Relaxed structures: P21/m Pt6Si5(001) on Fm-3m LiCl(100)

3 cells of Pt6Si5(001) on 5 of LiCl(100), with [010] along [011]; the film is strained by +2.2% and −3.0% in the plane and +0.5% along its normal. The learned potential PET-MAD placed the film on the substrate, for up to three pairs of terminations. DFT then relaxed up to 6 Å on each side of the interface, with the rest of the substrate held and the rest of the film rigid, and the same atoms of each slab alone.

The strained slab of P21/m Pt6Si5(001) alone (36 Pt and 30 Si atoms), relaxed in r2SCAN+rVV10:
66
Lattice="3.5939 0 0 0 17.9696 0 0 0 26.88" pbc="T T F"
Pt 3.051 3.489 6.727
Pt 3.051 9.479 6.727
Pt 3.051 15.469 6.727
Pt 1.254 1.312 6.836
Si 3.051 5.825 6.774
Pt 1.254 7.301 6.836
Si 3.051 11.814 6.774
Pt 1.254 13.291 6.836
Si 3.051 17.804 6.774
Si 1.254 3.316 8.208
Si 1.254 9.306 8.208
Si 1.254 15.296 8.208
Si 1.254 0.607 9.094
Pt 3.051 4.857 9.14
Si 1.254 6.597 9.094
Pt 3.051 10.847 9.14
Si 1.254 12.587 9.094
Pt 3.051 16.837 9.14
Pt 1.253 3.214 10.635
Pt 1.253 9.204 10.635
Pt 1.253 15.194 10.635
Pt 3.051 1.003 10.763
Pt 3.051 6.993 10.763
Pt 3.051 12.983 10.763
Si 3.05 4.62 11.572
Si 3.05 10.61 11.572
Si 3.05 16.6 11.572
Si 1.257 1.612 12.453
Si 1.257 7.601 12.453
Si 1.257 13.591 12.453
Pt 1.259 3.897 13.396
Pt 1.259 9.887 13.396
Pt 1.259 15.877 13.396
Pt 3.055 0.28 13.481
Pt 3.055 6.27 13.481
Pt 3.055 12.26 13.481
Si 3.055 2.57 14.425
Si 3.055 8.56 14.425
Si 3.055 14.55 14.425
Si 1.259 5.546 15.303
Si 1.259 11.536 15.303
Si 1.259 17.526 15.303
Pt 1.254 3.167 16.124
Pt 1.254 9.157 16.124
Pt 1.254 15.146 16.124
Pt 3.055 0.957 16.231
Pt 3.055 6.947 16.231
Pt 3.055 12.937 16.231
Pt 1.255 5.304 17.747
Pt 1.255 11.294 17.747
Pt 1.255 17.284 17.747
Si 3.054 3.536 17.779
Si 3.054 9.526 17.779
Si 3.054 15.516 17.779
Si 3.052 0.827 18.673
Si 3.052 6.817 18.673
Si 3.052 12.807 18.673
Pt 3.058 2.825 20.031
Pt 3.058 8.815 20.031
Pt 3.058 14.804 20.031
Si 1.262 4.309 20.075
Si 1.262 10.299 20.075
Si 1.262 16.288 20.075
Pt 1.253 0.653 20.208
Pt 1.253 6.643 20.208
Pt 1.253 12.632 20.208

The interface (40 Cl, 40 Li, 36 Pt and 30 Si atoms), relaxed in r2SCAN+rVV10:
146
Lattice="3.5939 0 0 0 17.9696 0 0 0 48" pbc="T T F"
Cl 0.003 3.591 6.708
Cl 0.003 7.185 6.708
Cl 0.003 10.779 6.708
Cl 0.003 14.373 6.708
Cl 0.003 17.967 6.708
Li 1.8 1.8 6.884
Li 1.8 5.394 6.884
Li 1.8 8.988 6.884
Li 1.8 12.582 6.884
Li 1.8 16.176 6.884
Li 0.009 0.006 9.249
Li 0.009 3.6 9.249
Li 0.009 7.194 9.249
Li 0.009 10.788 9.249
Li 0.009 14.382 9.249
Cl 1.797 1.794 9.315
Cl 1.797 5.388 9.315
Cl 1.797 8.982 9.315
Cl 1.797 12.576 9.315
Cl 1.797 16.17 9.315
Cl 0 0 11.834
Li 1.797 1.797 11.834
Cl 0 3.594 11.834
Li 1.797 5.391 11.834
Cl 0 7.188 11.834
Li 1.797 8.985 11.834
Cl 0 10.782 11.834
Li 1.797 12.579 11.834
Cl 0 14.376 11.834
Li 1.797 16.173 11.834
Li 0 0 14.375
Cl 1.797 1.797 14.375
Li 0 3.594 14.375
Cl 1.797 5.391 14.375
Li 0 7.188 14.375
Cl 1.797 8.985 14.375
Li 0 10.782 14.375
Cl 1.797 12.579 14.375
Li 0 14.376 14.375
Cl 1.797 16.173 14.375
Cl 0 0 16.916
Li 1.797 1.797 16.916
Cl 0 3.594 16.916
Li 1.797 5.391 16.916
Cl 0 7.188 16.916
Li 1.797 8.985 16.916
Cl 0 10.782 16.916
Li 1.797 12.579 16.916
Cl 0 14.376 16.916
Li 1.797 16.173 16.916
Li 0 0 19.457
Cl 1.797 1.797 19.457
Li 0 3.594 19.457
Cl 1.797 5.391 19.457
Li 0 7.188 19.457
Cl 1.797 8.985 19.457
Li 0 10.782 19.457
Cl 1.797 12.579 19.457
Li 0 14.376 19.457
Cl 1.797 16.173 19.457
Cl 0 0.004 21.934
Li 1.797 8.969 21.936
Li 1.797 1.8 21.995
Cl 0 3.6 21.96
Li 1.797 5.377 22
Cl 0 7.236 22.007
Cl 0 10.741 21.994
Li 1.797 12.62 22.026
Cl 0 14.354 21.965
Li 1.797 16.159 21.974
Li 0 0.038 24.38
Cl 1.798 5.409 24.432
Li 0 10.847 24.409
Cl 1.798 16.177 24.418
Cl 1.797 1.781 24.485
Li 0 3.528 24.48
Cl 1.797 12.558 24.506
Li 0.001 7.112 24.55
Li 0 14.384 24.556
Cl 1.799 8.968 24.739
Si 0.006 4.987 27.419
Pt 1.802 9.523 27.403
Pt 1.803 3.502 27.544
Si 0.005 11.03 27.527
Si 0.005 16.98 27.516
Pt 1.802 15.478 27.564
Pt 0.005 1.289 27.948
Pt 0.005 7.251 27.936
Pt 0.005 13.298 27.926
Pt 1.801 5.581 29.421
Pt 1.802 11.563 29.37
Pt 1.802 17.56 29.428
Si 1.802 1.908 29.549
Si 1.802 7.902 29.482
Si 1.802 13.884 29.545
Pt 0.005 3.408 29.815
Pt 0.005 9.383 29.764
Pt 0.005 15.381 29.833
Si 0.005 11.281 31.15
Si 0.005 5.327 31.15
Si 0.005 17.296 31.166
Pt 1.802 0.792 31.938
Pt 1.802 6.788 31.94
Pt 1.802 12.742 31.94
Si 0.005 2.692 32.049
Si 0.005 8.661 32.021
Si 0.005 14.633 32.053
Pt 0.004 5.138 33.543
Pt 0.004 11.128 33.543
Pt 0.004 17.118 33.543
Pt 1.801 2.895 33.657
Pt 1.801 8.885 33.657
Pt 1.801 14.875 33.657
Si 1.802 0.551 34.458
Si 1.802 6.541 34.458
Si 1.802 12.531 34.458
Si 0.009 3.533 35.339
Si 0.009 9.522 35.339
Si 0.009 15.512 35.339
Pt 0.011 5.818 36.282
Pt 0.011 11.808 36.282
Pt 0.011 17.798 36.282
Pt 1.806 2.201 36.367
Pt 1.806 8.191 36.367
Pt 1.806 14.181 36.367
Si 1.807 4.523 37.334
Si 1.807 10.513 37.334
Si 1.807 16.503 37.334
Si 0.012 1.463 38.234
Si 0.012 7.453 38.234
Si 0.012 13.443 38.234
Pt 1.808 2.867 39.017
Pt 1.808 8.857 39.017
Pt 1.808 14.847 39.017
Pt 0.003 5.178 39.077
Pt 0.003 11.168 39.077
Pt 0.003 17.158 39.077
Pt 0.009 1.347 40.797
Si 1.805 5.411 40.783
Pt 0.009 7.336 40.797
Si 1.805 11.401 40.783
Pt 0.009 13.326 40.797
Si 1.805 17.391 40.783
Si 1.807 2.935 41.389
Si 1.807 8.925 41.389
Si 1.807 14.915 41.389

The strained slab of P21/m Pt6Si5(001) alone (36 Pt and 30 Si atoms), relaxed in r2SCAN+rVV10:
66
Lattice="3.5939 0 0 0 17.9696 0 0 0 28" pbc="T T F"
Si 0.007 4.97 6.957
Si 0.006 10.96 6.957
Si 0.006 16.95 6.957
Pt 1.803 3.501 7.119
Pt 1.803 9.491 7.119
Pt 1.803 15.481 7.118
Pt 0.005 1.243 7.516
Pt 0.005 7.233 7.515
Pt 0.005 13.223 7.515
Pt 1.801 5.543 9.016
Pt 1.801 11.533 9.016
Pt 1.801 17.523 9.016
Si 1.802 1.871 9.101
Si 1.802 7.861 9.1
Si 1.802 13.85 9.1
Pt 0.004 3.364 9.398
Pt 0.004 9.354 9.398
Pt 0.005 15.344 9.398
Si 0.004 5.289 10.735
Si 0.004 11.279 10.735
Si 0.004 17.268 10.735
Pt 1.801 0.766 11.534
Pt 1.801 6.756 11.534
Pt 1.801 12.745 11.534
Si 0.004 2.655 11.634
Si 0.004 8.645 11.634
Si 0.004 14.635 11.634
Pt 0.002 5.119 13.134
Pt 0.002 11.108 13.134
Pt 0.002 17.098 13.134
Pt 1.799 2.875 13.247
Pt 1.799 8.865 13.247
Pt 1.799 14.855 13.247
Si 1.8 0.531 14.049
Si 1.8 6.521 14.049
Si 1.8 12.511 14.049
Si 0.007 3.513 14.93
Si 0.007 9.503 14.93
Si 0.007 15.492 14.93
Pt 0.009 5.798 15.873
Pt 0.009 11.788 15.873
Pt 0.009 17.778 15.873
Pt 1.804 2.181 15.957
Pt 1.804 8.171 15.957
Pt 1.804 14.161 15.957
Si 1.805 4.503 16.924
Si 1.805 10.493 16.924
Si 1.805 16.483 16.924
Si 0.01 1.443 17.825
Si 0.01 7.433 17.825
Si 0.01 13.423 17.825
Pt 1.806 2.847 18.608
Pt 1.806 8.837 18.608
Pt 1.806 14.827 18.608
Pt 0.001 5.158 18.668
Pt 0.001 11.148 18.668
Pt 0.001 17.138 18.668
Pt 0.007 1.327 20.388
Si 1.803 5.391 20.373
Pt 0.007 7.316 20.388
Si 1.803 11.381 20.373
Pt 0.007 13.306 20.388
Si 1.803 17.371 20.373
Si 1.805 2.916 20.979
Si 1.805 8.905 20.979
Si 1.805 14.895 20.979

The interface (40 Cl, 40 Li, 36 Pt and 30 Si atoms), relaxed in r2SCAN+rVV10:
146
Lattice="3.5939 0 0 0 17.9696 0 0 0 48" pbc="T T F"
Cl 0.003 3.591 6.638
Cl 0.003 7.185 6.638
Cl 0.003 10.779 6.638
Cl 0.003 14.373 6.638
Cl 0.003 17.967 6.638
Li 1.8 1.8 6.814
Li 1.8 5.394 6.814
Li 1.8 8.988 6.814
Li 1.8 12.582 6.814
Li 1.8 16.176 6.814
Li 0.009 0.006 9.179
Cl 1.797 1.794 9.245
Li 0.009 3.6 9.179
Cl 1.797 5.388 9.245
Li 0.009 7.194 9.179
Cl 1.797 8.982 9.245
Li 0.009 10.788 9.179
Cl 1.797 12.576 9.245
Li 0.009 14.382 9.179
Cl 1.797 16.17 9.245
Cl 0 0 11.764
Li 1.797 1.797 11.764
Cl 0 3.594 11.764
Li 1.797 5.391 11.764
Cl 0 7.188 11.764
Li 1.797 8.985 11.764
Cl 0 10.782 11.764
Li 1.797 12.579 11.764
Cl 0 14.376 11.764
Li 1.797 16.173 11.764
Li 0 0 14.305
Cl 1.797 1.797 14.305
Li 0 3.594 14.305
Cl 1.797 5.391 14.305
Li 0 7.188 14.305
Cl 1.797 8.985 14.305
Li 0 10.782 14.305
Cl 1.797 12.579 14.305
Li 0 14.376 14.305
Cl 1.797 16.173 14.305
Cl 0 0 16.846
Li 1.797 1.797 16.846
Cl 0 3.594 16.846
Li 1.797 5.391 16.846
Cl 0 7.188 16.846
Li 1.797 8.985 16.846
Cl 0 10.782 16.846
Li 1.797 12.579 16.846
Cl 0 14.376 16.846
Li 1.797 16.173 16.846
Li 0 0 19.388
Cl 1.797 1.797 19.388
Li 0 3.594 19.388
Cl 1.797 5.391 19.388
Li 0 7.188 19.388
Cl 1.797 8.985 19.388
Li 0 10.782 19.388
Cl 1.797 12.579 19.388
Li 0 14.376 19.388
Cl 1.797 16.173 19.388
Cl 0.003 0.039 21.926
Li 1.802 5.476 21.89
Cl 0.005 10.783 21.879
Li 1.803 12.593 21.902
Cl 0.005 14.391 21.916
Li 1.8 16.184 21.945
Li 1.8 1.813 21.961
Cl 0.004 3.661 21.955
Cl 0.005 7.188 21.962
Li 1.802 8.964 21.958
Li 0.009 10.803 24.295
Li 0.01 0.051 24.431
Li 0.005 3.548 24.384
Cl 1.809 12.573 24.408
Li 0.01 14.367 24.445
Cl 1.8 16.197 24.447
Cl 1.801 1.866 24.485
Cl 1.803 9.052 24.467
Cl 1.815 5.464 24.657
Li 0.012 7.386 24.798
Si 1.833 5.917 27.296
Si 1.854 11.696 27.421
Si 1.855 17.34 27.497
Pt 0.033 7.309 27.93
Pt 0.058 0.812 28.019
Si 1.856 9.349 28.092
Pt 0.056 13.172 28.074
Si 1.854 14.998 28.058
Si 1.837 3.687 28.17
Pt 0.04 3.336 29.672
Pt 0.06 9.396 29.736
Pt 1.838 5.692 29.839
Pt 0.06 15.322 29.779
Pt 1.853 11.671 29.862
Pt 1.855 17.636 29.89
Si 0.058 1.082 30.584
Si 0.045 7.117 30.575
Si 0.056 13.066 30.648
Si 1.852 4.023 31.511
Si 1.852 10.01 31.534
Si 1.853 15.98 31.541
Pt 1.853 0.362 32.538
Pt 0.058 2.713 32.499
Pt 1.854 6.347 32.511
Pt 0.055 8.691 32.53
Pt 1.853 12.338 32.528
Pt 0.055 14.677 32.562
Si 0.056 5.002 33.501
Si 0.056 10.992 33.501
Si 0.056 16.982 33.501
Si 1.854 1.989 34.379
Si 1.854 7.979 34.379
Si 1.854 13.968 34.379
Pt 1.852 5.638 35.185
Pt 1.852 11.628 35.185
Pt 1.852 17.618 35.185
Pt 0.058 3.393 35.294
Pt 0.058 9.383 35.294
Pt 0.058 15.373 35.294
Si 0.056 5.841 36.806
Si 0.056 11.831 36.806
Si 0.056 17.821 36.806
Pt 1.851 1.724 36.899
Pt 1.851 7.713 36.899
Pt 1.851 13.703 36.899
Si 0.055 3.177 37.699
Si 0.055 9.167 37.699
Si 0.055 15.157 37.699
Pt 0.052 5.106 39.04
Pt 0.052 11.096 39.04
Pt 0.052 17.086 39.04
Si 1.849 0.617 39.34
Si 1.849 6.606 39.34
Si 1.849 12.596 39.34
Pt 1.849 2.93 39.417
Pt 1.849 8.92 39.417
Pt 1.849 14.91 39.417
Pt 0.054 1.254 40.906
Pt 0.054 7.243 40.906
Pt 0.054 13.233 40.906
Pt 1.854 5.013 41.341
Pt 1.854 11.003 41.341
Pt 1.854 16.993 41.341
Si 0.058 3.532 41.42
Si 0.058 9.521 41.42
Si 0.058 15.511 41.42

The strained slab of P21/m Pt6Si5(001) alone (36 Pt and 30 Si atoms), relaxed in r2SCAN+rVV10:
66
Lattice="3.5939 0 0 0 17.9696 0 0 0 28" pbc="T T F"
Si 1.888 5.724 7.002
Si 1.886 11.714 7.002
Si 1.883 17.705 7.002
Pt 0.085 1.254 7.605
Si 1.887 3.314 7.623
Pt 0.09 7.243 7.605
Si 1.885 9.304 7.623
Pt 0.089 13.233 7.605
Si 1.883 15.295 7.623
Pt 0.091 3.475 9.275
Pt 0.09 9.465 9.275
Pt 0.087 15.455 9.275
Pt 1.887 5.78 9.42
Pt 1.886 11.769 9.42
Pt 1.883 17.759 9.42
Si 0.086 1.206 10.164
Si 0.089 7.196 10.164
Si 0.088 13.185 10.164
Si 1.881 4.121 11.083
Si 1.881 10.111 11.083
Si 1.881 16.101 11.083
Pt 1.878 0.462 12.085
Pt 0.082 2.812 12.088
Pt 1.878 6.452 12.085
Pt 0.083 8.802 12.088
Pt 1.878 12.442 12.085
Pt 0.083 14.791 12.088
Si 0.082 5.105 13.061
Si 0.082 11.095 13.061
Si 0.082 17.085 13.061
Si 1.879 2.091 13.939
Si 1.879 8.081 13.939
Si 1.879 14.071 13.939
Pt 1.877 5.741 14.745
Pt 1.877 11.731 14.745
Pt 1.877 17.721 14.745
Pt 0.083 3.496 14.853
Pt 0.083 9.486 14.853
Pt 0.083 15.476 14.853
Si 0.082 5.944 16.366
Si 0.082 11.934 16.366
Si 0.082 17.924 16.366
Pt 1.877 1.827 16.458
Pt 1.877 7.816 16.458
Pt 1.877 13.806 16.458
Si 0.08 3.28 17.259
Si 0.08 9.27 17.259
Si 0.08 15.26 17.259
Pt 0.078 5.209 18.599
Pt 0.078 11.199 18.599
Pt 0.078 17.189 18.599
Si 1.875 0.719 18.899
Si 1.875 6.709 18.899
Si 1.875 12.699 18.899
Pt 1.874 3.033 18.977
Pt 1.874 9.023 18.977
Pt 1.874 15.013 18.977
Pt 0.08 1.357 20.465
Pt 0.08 7.346 20.465
Pt 0.08 13.336 20.465
Pt 1.879 5.116 20.9
Pt 1.879 11.106 20.9
Pt 1.879 17.096 20.9
Si 0.084 3.635 20.98
Si 0.084 9.624 20.98
Si 0.084 15.614 20.98
